Relaxed structures: P43212 Y2Ge2O7(100) on P63mc CdSe(10-10)

1 cell of Y2Ge2O7(100) on 3 of CdSe(10-10), with [010] along [0001]; the film is strained by +4.9% and +3.7% in the plane and −2.4% along its normal. The learned potential PET-MAD placed the film on the substrate, for up to three pairs of terminations. DFT then relaxed up to 6 Å on each side of the interface, with the rest of the substrate held and the rest of the film rigid, and the same atoms of each slab alone.

The interface (36 Cd, 24 Ge, 84 O, 36 Se and 24 Y atoms), relaxed in r2SCAN+rVV10:
204
Lattice="0 7.0487 0 -12.9854 0 0 0 0 56" pbc="T T F"
Se -10.822 4.154 7.025
Se -6.494 4.154 7.025
Se -2.165 4.154 7.025
Cd -10.818 6.536 7.862
Cd -6.49 6.536 7.862
Cd -2.161 6.536 7.862
Cd -8.657 3.524 8.374
Cd -4.328 3.524 8.374
Cd 0 3.524 8.374
Se -8.656 0.805 8.493
Se -4.327 0.805 8.493
Se 0.001 0.805 8.493
Se -8.658 4.354 10.927
Se -4.329 4.354 10.927
Se -0.001 4.354 10.927
Cd -8.656 7.003 11.013
Cd -4.328 7.003 11.013
Cd 0.001 7.003 11.013
Se -10.821 0.87 12.205
Se -6.493 0.87 12.205
Se -2.164 0.87 12.205
Cd -10.821 3.523 12.205
Cd -6.493 3.523 12.205
Cd -2.164 3.523 12.205
Se -10.821 4.394 14.704
Se -6.493 4.394 14.704
Se -2.164 4.394 14.704
Cd -10.821 7.047 14.704
Cd -6.493 7.047 14.704
Cd -2.164 7.047 14.704
Se -8.657 0.87 15.954
Se -4.329 0.87 15.954
Se 0 0.87 15.954
Cd -8.657 3.523 15.954
Cd -4.329 3.523 15.954
Cd 0 3.523 15.954
Se -8.657 4.394 18.453
Se -4.329 4.394 18.453
Se 0 4.394 18.453
Cd -8.657 7.047 18.453
Cd -4.329 7.047 18.453
Cd 0 7.047 18.453
Se -10.821 0.87 19.702
Se -6.493 0.87 19.702
Se -2.164 0.87 19.702
Cd -10.821 3.523 19.702
Cd -6.493 3.523 19.702
Cd -2.164 3.523 19.702
Se -10.821 4.394 22.201
Se -6.493 4.394 22.201
Se -2.164 4.394 22.201
Cd -10.821 7.047 22.201
Cd -6.493 7.047 22.201
Cd -2.164 7.047 22.201
Cd -4.326 3.228 23.238
Cd -8.642 3.444 23.229
Se -8.638 0.86 23.424
Se -0.053 0.893 23.466
Cd -0.063 3.576 23.542
Se -4.353 0.658 23.693
Se -8.27 4.566 25.568
Se -3.772 4.258 25.677
Cd -0.361 6.986 25.907
Cd -8.449 0.105 25.981
Cd -10.644 3.511 26.163
Se -0.137 4.341 26.157
Se -10.915 0.869 26.592
Cd -6.108 3.408 26.575
Cd -4.466 6.598 26.826
Se -6.617 1.103 27.731
Cd -2.344 3.329 27.731
Se -2.115 0.556 27.973
O -9.649 3.38 28.081
O -5.396 4.893 28.087
Y -9.941 1.458 29.233
O -10.454 6.072 29.242
Ge -9.45 4.636 29.272
O -7.906 5.484 29.329
Y -12.603 6.193 29.526
Ge -6.24 4.963 29.555
O -2.912 4.231 29.722
O -12.712 4.092 29.751
O -12.028 1.333 29.961
O -9.641 3.398 30.512
O -6.314 3.59 30.658
O -5.519 6.177 30.68
Ge -12.73 2.732 30.801
Y -6.309 1.36 30.974
O -4.036 1.615 30.979
Y -3.195 6.371 31.042
Ge -3.031 3.089 31.053
O -8.865 0.812 31.153
O -0.938 6.353 31.335
O -1.404 2.443 31.439
O -11.287 6.14 32.011
O -11.793 2.852 32.292
O -3.648 4.283 32.255
Ge -9.57 6.685 32.338
Y -9.453 2.908 32.546
O -8.636 5.21 32.517
Y -6.353 4.909 32.631
Ge -12.917 6.291 32.771
O -6.398 0.114 32.908
O -7.009 2.674 33.01
O -3.161 6.817 33.199
O -9.641 0.818 33.633
O -0.549 5.002 33.856
O -12.902 0.509 33.961
Ge -6.411 1.384 34.09
Y -12.809 2.762 34.244
O -2.147 2.492 34.383
Y -2.969 4.737 34.39
Ge -3.081 1.006 34.465
O -10.293 3.399 34.507
O -5.326 4.8 34.632
O -4.761 1.596 34.762
O -7.969 5.141 35.434
O -7.403 1.33 35.531
Ge -9.644 4.542 35.728
O -2.428 6.908 35.686
Y -9.73 1.214 35.796
O -10.601 6.02 35.814
Y -12.902 6.29 35.931
Ge -6.308 4.898 36.076
O -12.858 4.026 36.224
O -12.149 1.472 36.315
O -3.14 4.352 36.531
O -9.547 3.303 36.969
O -5.699 6.194 37.167
O -6.288 3.624 37.273
Ge -12.803 2.743 37.413
Y -6.405 1.369 37.558
O -4.083 1.637 37.703
Y -3.262 6.444 37.711
O -8.922 0.728 37.826
Ge -3.149 3.124 37.781
O -0.905 6.379 37.954
O -1.469 2.531 38.078
O -11.248 6.03 38.755
O -11.813 2.796 38.855
O -3.803 4.27 39.004
Ge -9.572 6.632 39.044
Y -9.484 2.91 39.116
O -8.614 5.156 39.129
Y -6.314 4.884 39.247
Ge -12.908 6.28 39.399
O -6.343 0.103 39.54
O -7.067 2.655 39.63
O -3.083 6.825 39.852
O -9.665 0.819 40.289
O -0.534 4.984 40.489
O -12.916 0.505 40.596
Ge -6.411 1.384 40.729
Y -12.809 2.762 40.882
O -2.147 2.492 41.021
Y -2.969 4.737 41.028
Ge -3.081 1.006 41.103
O -10.293 3.399 41.145
O -5.326 4.8 41.27
O -4.761 1.596 41.401
O -7.969 5.141 42.072
O -7.403 1.33 42.169
O -2.428 6.908 42.324
Y -9.73 1.214 42.434
Ge -9.644 4.542 42.367
O -10.601 6.02 42.452
Y -12.902 6.29 42.569
Ge -6.308 4.898 42.714
O -12.858 4.026 42.863
O -12.149 1.472 42.953
O -3.091 4.377 43.24
O -9.567 3.287 43.608
O -5.712 6.178 43.812
O -6.339 3.624 43.899
Ge -12.745 2.767 44.027
Y -6.438 1.346 44.259
O -4.077 1.705 44.347
Y -3.231 6.512 44.373
O -8.914 0.683 44.462
Ge -3.187 3.198 44.523
O -0.903 6.316 44.59
O -1.424 2.62 44.862
O -11.274 5.93 45.432
O -11.788 2.858 45.474
Y -9.456 2.778 45.746
O -3.811 4.393 45.756
Y -6.467 4.885 45.758
Ge -9.652 6.672 45.775
O -8.681 5.175 45.905
Ge -12.92 6.179 46.075
O -6.327 0.023 46.194
O -7.169 2.616 46.191
O -3.002 7.033 46.463
O -9.873 0.947 46.852
Y -0.433 2.502 46.98
O -0.662 4.814 47
O -0.049 0.475 47.129
Ge -6.591 1.315 47.431
O -4.92 1.95 47.649
Y -2.764 5.108 47.646
Ge -3.41 1.075 47.853
O -2.381 2.551 47.936
O -7.487 1.075 48.8
O -3.268 6.768 48.953

The strained slab of P43212 Y2Ge2O7(100) alone (24 Ge, 84 O and 24 Y atoms), relaxed in r2SCAN+rVV10:
132
Lattice="0 7.0487 0 -12.9854 0 0 0 0 34.56" pbc="T T F"
O -9.452 3.279 6.765
O -5.193 4.699 6.896
O -10.34 6.092 7.806
Ge -9.302 4.62 7.879
Y -9.952 1.597 8.031
O -7.797 5.49 8.1
Ge -6.106 4.873 8.25
O -12.631 4.026 8.617
O -12.048 1.314 8.689
Y -12.321 6.062 8.666
O -2.818 4.485 8.854
O -9.701 3.51 9.252
O -6.359 3.559 9.487
O -5.529 6.165 9.522
Ge -12.757 2.663 9.64
O -4.004 1.658 9.784
O -8.921 0.887 9.94
Y -6.223 1.379 9.917
Ge -3.036 3.158 9.93
Y -3.252 6.313 9.94
O -0.924 6.429 10.217
O -1.414 2.431 10.302
O -11.293 6.187 10.815
O -11.788 2.763 11.119
O -3.786 4.2 11.235
Ge -9.534 6.737 11.162
Y -9.478 2.985 11.33
O -8.648 5.242 11.341
Y -6.293 4.886 11.411
Ge -12.938 6.327 11.655
O -6.393 0.111 11.778
O -7.002 2.664 11.855
O -3.166 6.803 12.087
O -9.628 0.856 12.458
O -0.525 5.007 12.71
O -12.87 0.519 12.853
Ge -6.42 1.386 12.955
Y -12.819 2.764 13.109
O -2.156 2.494 13.248
Ge -3.09 1.008 13.33
Y -2.978 4.739 13.255
O -10.302 3.401 13.372
O -5.336 4.802 13.497
O -4.771 1.598 13.627
O -7.978 5.143 14.299
O -7.413 1.332 14.396
Ge -9.653 4.544 14.594
O -2.437 6.91 14.551
Y -9.74 1.216 14.661
O -10.611 6.021 14.679
Y -12.911 6.292 14.796
Ge -6.317 4.9 14.941
O -12.868 4.027 15.09
O -12.158 1.473 15.18
O -3.15 4.354 15.396
O -9.557 3.304 15.834
O -5.709 6.195 16.033
O -6.297 3.626 16.138
Ge -12.812 2.745 16.278
Y -6.415 1.371 16.423
O -4.093 1.639 16.568
Ge -3.159 3.126 16.646
Y -3.272 6.446 16.576
O -8.931 0.73 16.691
O -0.914 6.38 16.819
O -1.478 2.533 16.943
O -11.258 6.032 17.62
O -11.822 2.798 17.72
O -3.812 4.271 17.869
Ge -9.582 6.634 17.909
Y -9.494 2.912 17.981
O -8.623 5.158 17.994
Y -6.324 4.886 18.112
Ge -12.918 6.282 18.264
O -6.352 0.105 18.405
O -7.076 2.656 18.495
O -3.092 6.827 18.717
O -9.674 0.821 19.154
O -0.543 4.986 19.354
O -12.926 0.507 19.461
Ge -6.42 1.386 19.594
Y -12.819 2.764 19.748
O -2.156 2.494 19.886
Y -2.978 4.739 19.893
Ge -3.09 1.008 19.968
O -10.302 3.401 20.01
O -5.336 4.802 20.135
O -4.771 1.598 20.266
O -7.978 5.143 20.937
O -7.413 1.332 21.034
Ge -9.653 4.544 21.232
O -2.437 6.91 21.19
Y -9.74 1.216 21.299
O -10.611 6.021 21.317
Y -12.911 6.292 21.434
Ge -6.317 4.9 21.579
O -12.868 4.027 21.728
O -12.158 1.473 21.818
O -3.101 4.379 22.105
O -9.576 3.289 22.473
O -5.721 6.18 22.677
O -6.349 3.626 22.764
Ge -12.754 2.769 22.892
Y -6.448 1.348 23.125
O -4.086 1.707 23.212
Y -3.24 6.514 23.238
O -8.923 0.685 23.327
Ge -3.196 3.2 23.388
O -0.912 6.318 23.455
O -1.433 2.622 23.727
O -11.798 2.86 24.339
O -11.284 5.932 24.297
Y -9.465 2.78 24.611
O -3.821 4.395 24.621
Y -6.476 4.887 24.623
Ge -9.661 6.674 24.64
O -8.691 5.177 24.77
Ge -12.93 6.181 24.94
O -6.336 0.025 25.059
O -7.179 2.618 25.056
O -3.011 7.035 25.329
O -9.883 0.949 25.717
Y -0.442 2.504 25.845
O -0.672 4.816 25.865
O -0.058 0.477 25.994
Ge -6.601 1.317 26.297
O -4.93 1.952 26.514
Y -2.773 5.11 26.511
Ge -3.42 1.076 26.718
O -2.39 2.553 26.801
O -7.497 1.077 27.666
O -3.278 6.769 27.818
